Relaxed structures from a DFT study of Cr on Ga's site at the threading edge (a-type) dislocation in GaN (P63mc)

They can include metastable forms and reference structures, such as a clean host or a free molecule. Learned potentials proposed many of the starting structures, and made any amorphous part.

The defect in the dipole's cell (CrGa339N340, charge -1, net moment 2 μB), relaxed in r2SCAN:
680
Lattice="27.1054 0 -0.0001 1.511 27.6512 -0.0001 0 0 10.3674" pbc="T T T"
Ga 19.52 1.546 -0.001
Ga 16.19 1.607 0.001
Ga 22.857 1.596 -0.001
Ga 12.821 1.768 0.002
Ga 26.246 1.752 0.001
Ga 2.556 1.937 0.001
Ga 9.428 1.949 0.002
Ga 5.996 2.125 -0.001
Ga 17.883 4.289 -0.001
Ga 4.122 4.736 0.002
Ga 7.868 4.755 0.004
Ga 16.337 7.075 -0.001
Ga 10.046 7.402 -0.001
Ga 17.976 9.809 0.001
Ga 21.075 9.774 -0.001
Ga 14.914 9.946 0.002
Ga 24.165 9.851 0
Ga 27.195 10.043 0
Ga 11.899 10.133 0.003
Ga 8.972 10.417 -0.001
Ga 16.5 12.698 0
Ga 13.506 12.9 0.002
Ga 10.531 13.125 0.003
Ga 4.454 13.265 0.001
Ga 7.517 13.287 0.003
Ga 15.084 15.67 0.001
Ga 12.085 15.865 0.005
Ga 2.898 15.973 0.002
Ga 9.051 16.015 0.006
Ga 5.972 16.055 0.004
Ga 16.739 18.42 0.01
Ga 13.704 18.607 0.008
Ga 1.274 18.682 0.002
Ga 10.626 18.748 0.007
Ga 4.381 18.796 0.004
Ga 7.51 18.816 0.006
Ga 18.872 21.093 0.009
Ga 15.575 21.287 0.002
Ga 2.663 21.491 0
Ga 9.117 21.545 0.004
Ga 12.335 21.45 0.005
Ga 5.897 21.56 0.003
Ga 21.023 23.689 0.001
Ga 17.526 23.885 0.008
Ga 24.543 23.904 0.002
Ga 14.141 24.077 0.004
Ga 27.952 24.101 0.001
Ga 4.201 24.247 0.001
Ga 10.807 24.23 0.003
Ga 7.507 24.289 0.002
Ga 19.344 26.483 0
Ga 15.94 26.658 0.005
Ga 26.139 26.66 0.002
Ga 2.444 26.844 0.002
Ga 12.553 26.841 0.004
Ga 5.836 26.997 0.001
Ga 9.176 26.996 0.002
N 17.979 9.814 1.946
N 21.079 9.776 1.944
N 24.172 9.854 1.943
N 14.908 9.954 1.949
N 27.213 10.049 1.943
N 11.88 10.145 1.948
N 3.037 10.374 1.926
N 8.945 10.418 1.928
N 5.99 10.65 1.904
N 19.528 12.558 1.933
N 22.576 12.577 1.931
N 16.505 12.705 1.941
N 25.586 12.768 1.934
N 13.511 12.916 1.947
N 1.439 13.064 1.937
N 10.535 13.136 1.942
N 4.441 13.292 1.932
N 7.529 13.314 1.934
N 21.042 15.284 1.909
N 18.052 15.434 1.925
N 24.029 15.461 1.915
N 15.085 15.688 1.945
N 26.98 15.778 1.936
N 12.089 15.881 1.946
N 2.891 15.989 1.94
N 9.06 16.032 1.945
N 5.973 16.068 1.943
N 19.595 18.121 1.881
N 22.485 18.093 1.864
N 16.698 18.445 1.942
N 25.374 18.488 1.928
N 13.684 18.624 1.948
N 1.295 18.696 1.942
N 4.39 18.803 1.947
N 7.513 18.823 1.95
N 18.659 21.13 1.925
N 23.444 21.171 1.892
N 15.493 21.304 1.944
N 26.597 21.345 1.935
N 2.695 21.49 1.95
N 19.521 1.526 1.965
N 16.192 1.586 1.967
N 22.857 1.57 1.966
N 12.817 1.748 1.967
N 26.251 1.726 1.965
N 2.561 1.914 1.968
N 9.421 1.93 1.97
N 5.995 2.093 1.976
N 17.883 4.275 1.961
N 21.164 4.261 1.96
N 24.471 4.332 1.961
N 14.588 4.37 1.963
N 0.73 4.494 1.965
N 11.243 4.537 1.967
N 4.168 4.709 1.974
N 7.819 4.73 1.975
N 19.525 7.006 1.954
N 22.733 7.027 1.954
N 16.325 7.072 1.956
N 25.955 7.141 1.955
N 13.123 7.212 1.958
N 2.093 7.358 1.953
N 9.894 7.414 1.956
N 5.213 7.796 1.954
N 6.782 7.808 1.955
N 10.622 18.759 1.95
N 9.112 21.543 1.955
N 12.308 21.454 1.954
N 5.905 21.557 1.954
N 21.029 23.639 1.982
N 17.501 23.878 1.971
N 24.56 23.887 1.967
N 14.124 24.068 1.964
N 27.967 24.085 1.96
N 4.206 24.231 1.961
N 10.801 24.219 1.963
N 7.507 24.276 1.963
N 19.347 26.456 1.972
N 22.715 26.454 1.97
N 15.935 26.638 1.968
N 26.144 26.633 1.965
N 2.448 26.819 1.964
N 12.549 26.821 1.966
N 5.833 26.975 1.968
N 9.178 26.976 1.969
Ga 17.849 0.664 2.593
Ga 21.192 0.661 2.592
Ga 14.471 0.824 2.595
Ga 24.584 0.819 2.593
Ga 0.889 1.003 2.595
Ga 11.084 1.007 2.596
Ga 4.309 1.176 2.593
Ga 7.68 1.178 2.593
Ga 16.219 3.433 2.593
Ga 19.52 3.373 2.593
Ga 22.829 3.417 2.592
Ga 12.883 3.588 2.595
Ga 26.184 3.563 2.593
Ga 2.483 3.753 2.598
Ga 9.5 3.772 2.599
Ga 5.996 3.971 2.599
Ga 17.91 6.119 2.593
Ga 21.135 6.103 2.593
Ga 14.688 6.215 2.594
Ga 24.373 6.173 2.592
Ga 0.528 6.33 2.592
Ga 11.452 6.378 2.594
Ga 3.819 6.532 2.594
Ga 8.178 6.555 2.596
Ga 19.521 8.847 2.594
Ga 16.404 8.916 2.596
Ga 22.65 8.867 2.593
Ga 25.757 8.978 2.595
Ga 13.327 9.057 2.598
Ga 1.702 9.184 2.598
Ga 10.294 9.248 2.6
Ga 4.613 9.553 2.593
Ga 7.38 9.571 2.593
Ga 21.058 11.609 2.59
Ga 17.981 11.65 2.593
Ga 24.133 11.688 2.591
Ga 14.949 11.801 2.595
Ga 27.155 11.892 2.591
Ga 11.95 11.999 2.596
Ga 3.01 12.196 2.593
Ga 8.977 12.241 2.596
Ga 5.991 12.406 2.595
Ga 19.51 14.38 2.584
Ga 22.577 14.397 2.583
Ga 16.506 14.547 2.591
Ga 25.587 14.601 2.585
Ga 13.53 14.769 2.595
Ga 1.442 14.896 2.591
Ga 10.534 14.97 2.596
Ga 4.45 15.097 2.596
Ga 7.511 15.119 2.597
Ga 21.017 17.084 2.565
Ga 18.078 17.269 2.591
Ga 24.026 17.273 2.583
Ga 15.14 17.54 2.598
Ga 26.947 17.616 2.59
Ga 12.119 17.721 2.597
Ga 2.868 17.813 2.594
Ga 5.957 17.89 2.596
Ga 9.056 17.856 2.597
Cr 22.377 19.821 2.596
Ga 17.007 20.27 2.599
Ga 25.112 20.307 2.593
Ga 1.135 20.522 2.584
Ga 13.859 20.458 2.588
Ga 4.318 20.63 2.59
Ga 10.689 20.59 2.592
Ga 7.507 20.652 2.592
Ga 19.146 22.887 2.607
Ga 22.884 22.921 2.596
Ga 15.75 23.116 2.592
Ga 26.327 23.155 2.586
Ga 2.571 23.316 2.589
Ga 12.427 23.282 2.591
Ga 5.869 23.389 2.591
Ga 9.143 23.376 2.592
Ga 21.027 25.53 2.592
Ga 17.594 25.708 2.593
Ga 24.472 25.719 2.589
Ga 14.201 25.898 2.594
Ga 27.89 25.913 2.591
Ga 4.171 26.068 2.592
Ga 7.507 26.117 2.592
Ga 10.834 26.058 2.593
Ga 19.991 19.92 2.661
N 22.468 19.789 4.336
N 17.914 6.122 4.547
N 21.129 6.108 4.546
N 14.712 6.214 4.547
N 24.348 6.177 4.545
N 0.448 6.322 4.542
N 11.535 6.365 4.544
N 3.564 6.491 4.523
N 8.439 6.513 4.525
N 19.518 8.838 4.538
N 16.405 8.902 4.54
N 22.644 8.858 4.537
N 13.341 9.037 4.54
N 25.743 8.964 4.536
N 1.666 9.162 4.533
N 10.335 9.223 4.536
N 4.542 9.537 4.504
N 7.456 9.555 4.506
N 17.97 11.627 4.532
N 21.058 11.59 4.529
N 24.142 11.668 4.529
N 14.934 11.772 4.536
N 27.167 11.869 4.531
N 11.943 11.975 4.539
N 3.009 12.188 4.525
N 8.981 12.232 4.528
N 5.993 12.369 4.515
N 19.501 14.347 4.516
N 22.59 14.368 4.514
N 16.475 14.502 4.528
N 25.613 14.571 4.522
N 13.511 14.741 4.539
N 1.456 14.881 4.53
N 10.521 14.954 4.537
N 4.46 15.078 4.53
N 7.503 15.099 4.532
N 21.032 17.037 4.479
N 18.024 17.188 4.511
N 24.052 17.231 4.505
N 15.117 17.512 4.539
N 26.958 17.601 4.529
N 12.102 17.704 4.542
N 2.878 17.8 4.536
N 9.045 17.844 4.541
N 5.957 17.88 4.539
N 19.679 19.799 4.494
N 16.886 20.281 4.54
N 25.181 20.334 4.539
N 1.166 20.524 4.54
N 13.808 20.456 4.545
N 4.327 20.633 4.544
N 10.669 20.59 4.547
N 7.502 20.654 4.546
N 17.847 0.689 4.561
N 21.195 0.688 4.56
N 14.468 0.856 4.558
N 24.587 0.855 4.556
N 0.891 1.038 4.558
N 11.081 1.038 4.56
N 4.315 1.213 4.564
N 7.674 1.213 4.564
N 19.52 3.39 4.554
N 22.828 3.437 4.554
N 16.219 3.45 4.555
N 12.889 3.606 4.556
N 26.177 3.585 4.554
N 2.471 3.77 4.562
N 9.512 3.785 4.563
N 5.996 4.032 4.575
N 19.153 22.943 4.572
N 22.908 22.953 4.563
N 15.74 23.155 4.562
N 26.339 23.193 4.555
N 2.576 23.341 4.553
N 12.417 23.305 4.557
N 5.869 23.407 4.553
N 9.138 23.393 4.554
N 21.031 25.554 4.569
N 17.59 25.75 4.56
N 24.478 25.763 4.555
N 14.194 25.937 4.558
N 27.895 25.956 4.555
N 4.177 26.101 4.557
N 7.505 26.142 4.557
N 10.826 26.088 4.559
Ga 4.887 7.714 5.089
Ga 7.113 7.731 5.091
Ga 22.46 18.097 5.14
Ga 23.452 21.139 5.145
Ga 19.52 1.544 5.183
Ga 16.191 1.606 5.184
Ga 22.857 1.595 5.183
Ga 12.82 1.771 5.186
Ga 26.247 1.754 5.184
Ga 2.557 1.94 5.185
Ga 9.426 1.952 5.186
Ga 5.996 2.127 5.183
Ga 17.883 4.288 5.183
Ga 21.161 4.275 5.182
Ga 24.463 4.349 5.181
Ga 14.595 4.383 5.182
Ga 0.71 4.508 5.179
Ga 11.265 4.546 5.18
Ga 4.123 4.737 5.186
Ga 7.868 4.756 5.187
Ga 19.523 7.011 5.183
Ga 22.719 7.033 5.182
Ga 16.337 7.074 5.183
Ga 25.909 7.143 5.18
Ga 13.169 7.208 5.181
Ga 1.947 7.35 5.181
Ga 10.045 7.402 5.183
Ga 17.976 9.807 5.185
Ga 21.075 9.773 5.183
Ga 24.165 9.849 5.184
Ga 14.912 9.941 5.186
Ga 27.197 10.039 5.185
Ga 11.899 10.131 5.187
Ga 3.014 10.373 5.181
Ga 8.971 10.416 5.183
Ga 5.992 10.574 5.171
Ga 19.522 12.548 5.181
Ga 22.579 12.568 5.18
Ga 16.493 12.685 5.184
Ga 25.596 12.752 5.181
Ga 13.504 12.897 5.185
Ga 1.447 13.054 5.181
Ga 10.53 13.124 5.186
Ga 4.455 13.264 5.184
Ga 7.517 13.286 5.186
Ga 21.037 15.278 5.165
Ga 18.035 15.407 5.18
Ga 24.04 15.442 5.177
Ga 15.079 15.668 5.181
Ga 26.988 15.764 5.177
Ga 12.081 15.864 5.188
Ga 2.902 15.971 5.185
Ga 9.049 16.014 5.189
Ga 5.973 16.054 5.188
Ga 19.587 18.108 5.158
Ga 16.716 18.433 5.166
Ga 25.356 18.483 5.162
Ga 13.684 18.611 5.187
Ga 1.293 18.686 5.184
Ga 10.617 18.749 5.19
Ga 4.39 18.796 5.188
Ga 7.509 18.816 5.189
Ga 18.622 21.095 5.171
Ga 15.447 21.312 5.193
Ga 26.632 21.362 5.192
Ga 2.705 21.498 5.186
Ga 9.106 21.548 5.188
Ga 12.29 21.458 5.188
Ga 5.906 21.563 5.187
Ga 21.013 23.649 5.189
Ga 17.503 23.902 5.189
Ga 24.567 23.922 5.182
Ga 14.122 24.095 5.187
Ga 27.97 24.12 5.184
Ga 10.799 24.238 5.187
Ga 4.208 24.254 5.185
Ga 7.507 24.293 5.186
Ga 19.343 26.476 5.182
Ga 22.716 26.476 5.181
Ga 15.935 26.665 5.187
Ga 26.144 26.667 5.185
Ga 12.548 26.848 5.187
Ga 2.449 26.852 5.185
Ga 5.837 27.001 5.185
Ga 9.174 27 5.185
N 19.521 1.526 7.149
N 22.857 1.571 7.149
N 26.252 1.727 7.149
N 17.883 4.275 7.145
N 21.164 4.261 7.144
N 24.471 4.332 7.145
N 14.588 4.37 7.147
N 0.73 4.495 7.148
N 19.525 7.006 7.138
N 22.733 7.027 7.138
N 16.325 7.072 7.14
N 25.955 7.141 7.139
N 13.122 7.211 7.142
N 2.093 7.359 7.138
N 9.894 7.414 7.14
N 5.213 7.796 7.138
N 6.782 7.808 7.139
N 17.979 9.813 7.13
N 21.079 9.777 7.127
N 24.172 9.855 7.127
N 14.907 9.952 7.133
N 27.213 10.049 7.127
N 11.88 10.145 7.132
N 3.037 10.374 7.11
N 8.944 10.418 7.112
N 5.99 10.65 7.088
N 19.528 12.559 7.117
N 22.576 12.579 7.114
N 16.503 12.7 7.126
N 25.586 12.77 7.121
N 13.51 12.915 7.13
N 1.439 13.064 7.12
N 10.534 13.135 7.126
N 4.441 13.292 7.116
N 7.529 13.313 7.117
N 21.04 15.29 7.087
N 18.043 15.422 7.115
N 24.029 15.465 7.109
N 15.081 15.684 7.127
N 26.98 15.78 7.119
N 12.086 15.88 7.13
N 2.891 15.989 7.124
N 9.059 16.031 7.128
N 5.973 16.068 7.127
N 19.568 18.096 7.085
N 22.489 18.128 7.055
N 16.684 18.443 7.116
N 25.377 18.497 7.106
N 13.675 18.625 7.132
N 1.297 18.697 7.126
N 4.39 18.803 7.131
N 7.512 18.823 7.134
N 10.618 18.76 7.134
N 18.537 21.161 7.125
N 23.506 21.172 7.089
N 15.451 21.312 7.149
N 26.619 21.352 7.145
N 2.701 21.491 7.139
N 9.107 21.544 7.141
N 12.293 21.456 7.142
N 5.906 21.557 7.14
N 24.575 23.901 7.147
N 14.119 24.074 7.149
N 27.972 24.091 7.145
N 4.207 24.232 7.146
N 10.799 24.221 7.148
N 7.507 24.277 7.147
N 26.146 26.637 7.149
N 2.449 26.821 7.149
N 16.193 1.585 7.151
N 12.816 1.75 7.151
N 2.562 1.915 7.152
N 9.42 1.931 7.154
N 5.995 2.094 7.16
N 11.243 4.537 7.151
N 4.169 4.71 7.158
N 7.818 4.73 7.159
N 21.031 23.625 7.162
N 17.492 23.891 7.155
N 19.348 26.454 7.155
N 22.716 26.453 7.153
N 15.933 26.641 7.152
N 12.547 26.823 7.151
N 5.833 26.976 7.152
N 9.177 26.977 7.153
Ga 19.899 19.939 7.595
Ga 22.137 19.965 7.596
Ga 21.034 17.097 7.728
Ga 24.015 17.296 7.742
Ga 17.85 0.663 7.775
Ga 21.191 0.661 7.774
Ga 14.471 0.826 7.779
Ga 24.585 0.821 7.777
Ga 0.89 1.004 7.779
Ga 11.083 1.008 7.781
Ga 4.309 1.177 7.777
Ga 7.68 1.179 7.777
Ga 16.219 3.433 7.777
Ga 19.52 3.373 7.776
Ga 22.829 3.417 7.776
Ga 12.883 3.589 7.779
Ga 26.184 3.564 7.777
Ga 2.483 3.754 7.782
Ga 9.5 3.772 7.783
Ga 5.996 3.971 7.783
Ga 17.91 6.119 7.777
Ga 21.135 6.103 7.776
Ga 14.688 6.215 7.777
Ga 24.373 6.173 7.776
Ga 0.528 6.331 7.776
Ga 11.452 6.378 7.777
Ga 3.819 6.532 7.778
Ga 8.177 6.555 7.78
Ga 19.521 8.847 7.778
Ga 16.404 8.916 7.78
Ga 22.65 8.867 7.777
Ga 25.757 8.979 7.779
Ga 13.326 9.057 7.782
Ga 1.702 9.185 7.782
Ga 10.294 9.247 7.784
Ga 4.613 9.553 7.776
Ga 7.38 9.571 7.777
Ga 21.058 11.61 7.773
Ga 17.981 11.65 7.776
Ga 24.132 11.69 7.774
Ga 14.947 11.799 7.78
Ga 27.154 11.893 7.775
Ga 11.95 11.998 7.779
Ga 3.009 12.197 7.777
Ga 8.976 12.241 7.779
Ga 5.99 12.406 7.779
Ga 19.514 14.383 7.766
Ga 22.573 14.401 7.763
Ga 16.499 14.54 7.776
Ga 25.586 14.605 7.77
Ga 13.527 14.768 7.777
Ga 1.441 14.898 7.773
Ga 10.532 14.969 7.78
Ga 4.45 15.097 7.78
Ga 7.51 15.119 7.781
Ga 18.053 17.253 7.762
Ga 15.131 17.537 7.772
Ga 26.943 17.619 7.766
Ga 12.114 17.719 7.779
Ga 2.868 17.812 7.777
Ga 5.957 17.89 7.78
Ga 9.053 17.856 7.781
Ga 16.953 20.264 7.779
Ga 25.109 20.311 7.761
Ga 1.142 20.52 7.778
Ga 13.836 20.456 7.782
Ga 4.32 20.63 7.778
Ga 10.682 20.59 7.78
Ga 7.506 20.652 7.779
Ga 19.136 22.896 7.774
Ga 22.914 22.92 7.752
Ga 15.747 23.123 7.774
Ga 26.331 23.162 7.77
Ga 2.572 23.317 7.773
Ga 12.424 23.285 7.776
Ga 5.869 23.389 7.776
Ga 9.142 23.377 7.777
Ga 21.029 25.526 7.768
Ga 17.593 25.714 7.779
Ga 24.475 25.725 7.775
Ga 14.2 25.901 7.779
Ga 27.891 25.916 7.777
Ga 4.171 26.069 7.776
Ga 7.506 26.118 7.777
Ga 10.834 26.059 7.778
N 21.037 17.01 9.648
N 17.846 0.693 9.743
N 21.196 0.692 9.742
N 14.47 0.851 9.743
N 24.585 0.85 9.741
N 0.888 1.033 9.743
N 11.084 1.033 9.745
N 4.314 1.21 9.748
N 7.675 1.21 9.748
N 19.52 3.391 9.738
N 22.828 3.438 9.737
N 16.218 3.451 9.738
N 12.89 3.604 9.74
N 26.177 3.584 9.738
N 2.47 3.768 9.746
N 9.513 3.783 9.747
N 17.913 6.123 9.731
N 21.129 6.109 9.73
N 14.712 6.215 9.73
N 24.349 6.178 9.728
N 0.448 6.322 9.726
N 11.536 6.365 9.728
N 3.563 6.491 9.707
N 8.44 6.512 9.709
N 19.517 8.84 9.722
N 16.405 8.904 9.723
N 22.645 8.859 9.721
N 13.343 9.04 9.724
N 25.743 8.966 9.719
N 1.665 9.165 9.717
N 10.335 9.223 9.72
N 4.541 9.538 9.688
N 7.456 9.555 9.69
N 17.97 11.63 9.715
N 21.058 11.592 9.712
N 24.142 11.67 9.712
N 14.94 11.781 9.721
N 27.161 11.877 9.716
N 11.945 11.977 9.723
N 3.007 12.19 9.708
N 8.981 12.233 9.712
N 5.992 12.37 9.699
N 19.502 14.348 9.698
N 22.59 14.368 9.695
N 16.494 14.526 9.714
N 25.596 14.593 9.708
N 13.518 14.746 9.722
N 1.449 14.886 9.713
N 10.524 14.956 9.721
N 4.457 15.08 9.714
N 7.503 15.101 9.716
N 18.082 17.247 9.693
N 23.997 17.288 9.677
N 15.146 17.518 9.72
N 26.929 17.609 9.711
N 12.117 17.707 9.726
N 2.863 17.803 9.72
N 9.049 17.846 9.725
N 5.953 17.883 9.723
N 20.247 19.86 9.669
N 21.814 19.87 9.673
N 17.123 20.251 9.736
N 24.946 20.305 9.719
N 13.892 20.451 9.739
N 28.193 20.519 9.733
N 4.303 20.633 9.732
N 10.696 20.59 9.735
N 7.503 20.655 9.733
N 19.205 22.938 9.745
N 22.861 22.958 9.728
N 15.774 23.135 9.742
N 26.306 23.175 9.738
N 2.563 23.334 9.737
N 12.432 23.297 9.74
N 5.865 23.404 9.737
N 9.142 23.39 9.738
N 21.031 25.574 9.747
N 17.6 25.738 9.747
N 24.47 25.752 9.743
N 14.202 25.923 9.744
N 27.887 25.943 9.741
N 4.173 26.096 9.742
N 7.505 26.139 9.742
N 10.83 26.083 9.744
N 5.996 4.031 9.759
Ga 4.887 7.715 10.272
Ga 7.113 7.731 10.274
Ga 19.653 18.109 10.346
Ga 22.409 18.115 10.314
Ga 23.192 21.127 10.334
Ga 21.162 4.276 10.366
Ga 14.595 4.383 10.366
Ga 24.463 4.35 10.365
Ga 0.709 4.508 10.363
Ga 11.265 4.546 10.364
Ga 19.523 7.012 10.366
Ga 22.719 7.034 10.365
Ga 25.91 7.144 10.364
Ga 13.17 7.21 10.365
Ga 1.946 7.351 10.364
Ga 3.014 10.375 10.364
Ga 5.992 10.575 10.354
Ga 19.521 12.549 10.365
Ga 22.58 12.568 10.364
Ga 25.589 12.765 10.363
Ga 1.445 13.057 10.366
Ga 21.039 15.264 10.355
Ga 18.057 15.432 10.363
Ga 24.019 15.469 10.351
Ga 26.982 15.768 10.363
Ga 25.328 18.477 10.361
Ga 26.506 21.334 10.358
Ga 22.716 26.484 10.366
